Relaxed structures: AlSb/AlAs0.25Sb0.75 on InP0.75Sb0.25(001)

Each layer is strained to the substrate's lattice, and an alloy is one quasirandom cell.

Bulk AlSb, strained in its (001) plane (AlSb), relaxed in r2SCAN+rVV10:
{"group": "I-4m2", "cell": {"a": 4.275, "c": 6.279}, "sites": [["Al", "2d", 0, 0.5, 0.75], ["Sb", "2b", 0, 0, 0.5]]}

Bulk AlAs0.25Sb0.75, strained in its (001) plane (16 Al, 4 As and 12 Sb atoms), relaxed in r2SCAN+rVV10:
32
Lattice="8.5503 0 0 0 8.5503 0 0 0 12.0585" pbc="T T T"
Al 4.267 4.147 0.694
Al 0.007 4.16 0.668
Al 0.097 0.11 0.758
Al 4.171 0.124 0.781
As 2.117 0.068 2.228
Sb 6.425 0.055 2.226
Sb 2.121 4.236 2.241
Sb 6.429 4.218 2.232
Al 2.128 6.532 3.623
Al 6.416 6.417 3.713
Al 2.04 2.046 3.757
Al 6.523 2.13 3.853
As 0.029 2.118 5.244
Sb 4.259 2.122 5.238
Sb 4.25 6.431 5.242
Sb 0.021 6.428 5.251
Al 0.002 0.119 6.718
Al 0.018 4.151 6.696
Al 4.276 0.02 6.811
Al 4.261 4.256 6.787
Sb 2.115 0.057 8.321
Sb 6.437 0.056 8.321
Sb 2.116 4.213 8.321
Sb 6.436 4.216 8.32
Al 2.121 6.411 9.774
Al 6.429 6.425 9.8
Al 2.137 2.134 9.973
Al 6.412 2.118 9.992
As 0.017 2.112 11.33
As 4.256 2.113 11.333
Sb 0.016 6.431 11.347
Sb 4.258 6.43 11.343

A superlattice of the two layers (48 Al, 6 As and 42 Sb atoms), relaxed in r2SCAN:
96
Lattice="8.5503 0 0 0 8.5503 0 0 0 36.9246" pbc="T T T"
Al 0.005 0.094 0.726
Al 0.033 4.177 0.683
Al 4.245 4.286 0.781
Al 4.275 8.541 0.83
Sb 2.111 0.011 2.345
Sb 6.444 0.013 2.336
Sb 2.11 4.263 2.336
Sb 6.44 4.264 2.277
Al 2.136 2.138 3.917
Al 6.416 2.154 3.893
Al 2.109 6.411 3.892
Al 6.444 6.399 3.868
Sb 4.282 6.409 5.425
Sb 4.282 2.142 5.467
Sb 8.545 2.142 5.475
Sb 8.546 6.408 5.482
Al 8.547 0.002 7.04
Al 0 4.273 7.046
Al 4.276 4.285 7.023
Al 4.278 8.54 7.018
Sb 2.143 4.277 8.601
Sb 6.408 4.277 8.601
Sb 2.143 8.549 8.602
Sb 6.408 8.549 8.601
Al 2.14 2.141 10.173
Al 6.41 2.138 10.168
Al 2.138 6.41 10.174
Al 6.412 6.412 10.169
Sb 4.279 2.144 11.742
Sb 8.546 2.143 11.744
Sb 4.279 6.407 11.739
Sb 8.545 6.407 11.74
Al 4.29 4.277 13.32
Al 8.534 4.279 13.326
Al 4.276 8.549 13.296
Al 8.548 8.547 13.303
Sb 2.141 4.28 14.868
Sb 6.407 4.28 14.929
Sb 2.142 8.546 14.86
Sb 6.407 8.547 14.868
Al 2.138 2.135 16.419
Al 2.152 6.415 16.436
Al 6.409 2.107 16.467
Al 6.397 6.446 16.483
Sb 0.021 2.109 18.004
Sb 4.25 2.109 18.014
Sb 0.022 6.445 18.001
Sb 4.251 6.441 18.062
Al 0.005 4.281 19.513
Al 4.267 4.251 19.563
Al 0.108 8.548 19.62
Al 4.158 0.025 19.664
As 2.11 0.022 21.11
Sb 6.43 0.015 21.088
Sb 2.113 4.266 21.102
Sb 6.435 4.256 21.092
Al 2.125 6.521 22.536
Al 2.036 2.045 22.593
Al 6.417 6.416 22.62
Al 6.528 2.129 22.677
As 0.026 2.118 24.09
Sb 4.262 2.122 24.074
Sb 4.25 6.428 24.139
Sb 0.019 6.424 24.151
Al 0.002 0.13 25.587
Al 0.017 4.138 25.568
Al 4.276 0.034 25.677
Al 4.261 4.241 25.654
Sb 2.116 0.064 27.189
Sb 6.436 0.064 27.19
Sb 2.116 4.206 27.189
Sb 6.434 4.211 27.189
Al 2.121 6.411 28.64
Al 6.429 6.426 28.665
Al 2.137 2.134 28.845
Al 6.412 2.12 28.863
As 0.016 2.115 30.199
As 4.257 2.115 30.202
Sb 0.016 6.43 30.216
Sb 4.26 6.429 30.212
Al 4.268 4.144 31.623
Al 0.006 4.157 31.599
Al 0.094 0.114 31.684
Al 4.173 0.129 31.705
As 2.117 0.078 33.147
Sb 6.424 0.065 33.156
Sb 2.122 4.229 33.17
Sb 6.428 4.208 33.165
Al 2.129 6.539 34.527
Al 6.415 6.418 34.625
Al 2.043 2.043 34.698
Al 6.524 2.128 34.804
Sb 0.026 6.433 36.147
Sb 4.245 6.438 36.143
As 0.035 2.114 36.196
Sb 4.255 2.116 36.199
